Relaxed crystal structures

Ba12Cl5F19 (P-62m), relaxed in r2SCAN:
{"group": "P-62m", "cell": {"a": 14.081, "c": 4.264}, "sites": [["Ba", "3f", 0.178, 0, 0], ["Ba", "3f", 0.627, 0, 0], ["Ba", "6k", 0.1661, 0.4757, 0.5], ["Cl", "2c", "1/3", "2/3", 0], ["Cl", "3g", 0.8115, 0, 0.5], ["F", "1a", 0, 0, 0], ["F", "3f", 0.4388, 0, 0], ["F", "3g", 0.2799, 0, 0.5], ["F", "6j", 0.1822, 0.3759, 0], ["F", "6k", 0.1256, 0.6384, 0.5]]}

BaAlF5 (P212121), relaxed in r2SCAN:
{"group": "P2_12_12_1", "cell": {"a": 5.04, "b": 7.355, "c": 10.466}, "sites": [["Ba", "4a", 0.2288, 0.0946, 0.3203], ["Al", "4a", 0.2199, 0.4035, 0.9426], ["F", "4a", 0.0268, 0.2382, 0.0424], ["F", "4a", 0.071, 0.0372, 0.5759], ["F", "4a", 0.0964, 0.4399, 0.3456], ["F", "4a", 0.1454, 0.265, 0.8073], ["F", "4a", 0.2023, 0.4801, 0.5855]]}
